Relaxed structures: Pm-3m NdB6(111) on Pm-3m YPd3(111)

1 cell of NdB6(111) on 1 of YPd3(111), with [01-1] along [10-1]; the film is strained by −1.0% and −1.0% in the plane and +0.6% along its normal. The learned potential PET-MAD placed the film on the substrate, for up to three pairs of terminations. DFT then relaxed up to 6 Å on each side of the interface, with the rest of the substrate held and the rest of the film rigid, and the same atoms of each slab alone.

The interface (30 B, 5 Nd, 15 Pd and 5 Y atoms), relaxed in r2SCAN+rVV10:
55
Lattice="5.7742 0 0 -2.8871 5.0006 0 0 0 35.84" pbc="T T F"
Y 0.001 3.341 7.034
Pd 1.441 0.837 7.144
Pd 4.325 0.841 7.144
Pd 2.886 3.338 7.143
Y 5.77 0.002 9.443
Pd -1.433 2.512 9.424
Pd 1.431 2.51 9.425
Pd -0.003 4.99 9.425
Pd 0 1.667 11.781
Y 2.887 1.667 11.781
Pd -1.443 4.167 11.781
Pd 1.444 4.167 11.781
Y 0 3.333 14.061
Pd 1.429 0.824 14.163
Pd 4.348 0.823 14.163
Pd 2.887 3.35 14.163
Pd 2.89 0.016 16.439
Pd 1.463 2.488 16.44
Pd 4.318 2.488 16.439
Y -2.883 4.997 16.627
B 0.001 2.332 18.169
B -0.865 3.831 18.174
B 0.867 3.833 18.169
Nd 2.889 1.664 18.97
B 0.001 1.027 19.236
B -1.996 4.484 19.238
B 1.996 4.485 19.236
B 0.874 0.501 20.679
B 4.903 0.503 20.678
B 2.885 3.991 20.678
Nd 0 3.332 21.084
B 2.014 1.156 21.68
B 3.766 1.16 21.68
B 2.886 2.676 21.68
B 2.895 0.655 23.106
B 2.019 2.162 23.107
B 3.761 2.171 23.105
Nd -2.881 4.997 23.567
B -0.869 2.835 24.09
B 0.87 2.82 24.09
B 0.016 4.332 24.091
B -0.001 2.322 25.533
B -0.866 3.835 25.532
B 0.878 3.828 25.534
Nd 2.897 1.663 25.989
B 0.002 0.989 26.526
B -2.02 4.502 26.525
B 2.031 4.496 26.528
B 0.859 0.49 28.004
B 4.93 0.486 28.01
B 2.895 4.012 28.006
Nd 0.005 3.323 28.353
B 2.093 1.2 28.772
B 3.695 1.201 28.776
B 2.896 2.589 28.779

The strained slab of Pm-3m NdB6(111) alone (30 B and 5 Nd atoms), relaxed in r2SCAN+rVV10:
35
Lattice="5.7742 0 0 -2.8871 5.0006 0 0 0 24" pbc="T T F"
B 0 2.401 6.812
B -0.808 3.796 6.818
B 0.804 3.798 6.812
Nd 2.883 1.666 7.354
B -0.002 0.999 7.633
B -2.023 4.498 7.638
B 2.018 4.501 7.632
B 0.87 0.503 9.09
B 4.899 0.505 9.09
B 2.88 3.992 9.09
Nd -0.003 3.333 9.604
B 2.007 1.156 10.092
B 3.764 1.161 10.09
B 2.882 2.681 10.092
B 2.891 0.655 11.517
B 2.012 2.164 11.519
B 3.759 2.174 11.516
Nd -2.886 4.998 11.981
B -0.873 2.837 12.504
B 0.865 2.821 12.504
B 0.011 4.334 12.504
B -0.005 2.324 13.947
B -0.87 3.837 13.946
B 0.874 3.83 13.948
Nd 2.893 1.665 14.403
B -0.003 0.991 14.94
B -2.024 4.504 14.938
B 2.027 4.498 14.942
B 0.854 0.492 16.418
B 4.925 0.487 16.424
B 2.89 4.014 16.419
Nd 0 3.325 16.767
B 2.088 1.202 17.186
B 3.691 1.203 17.19
B 2.892 2.591 17.193
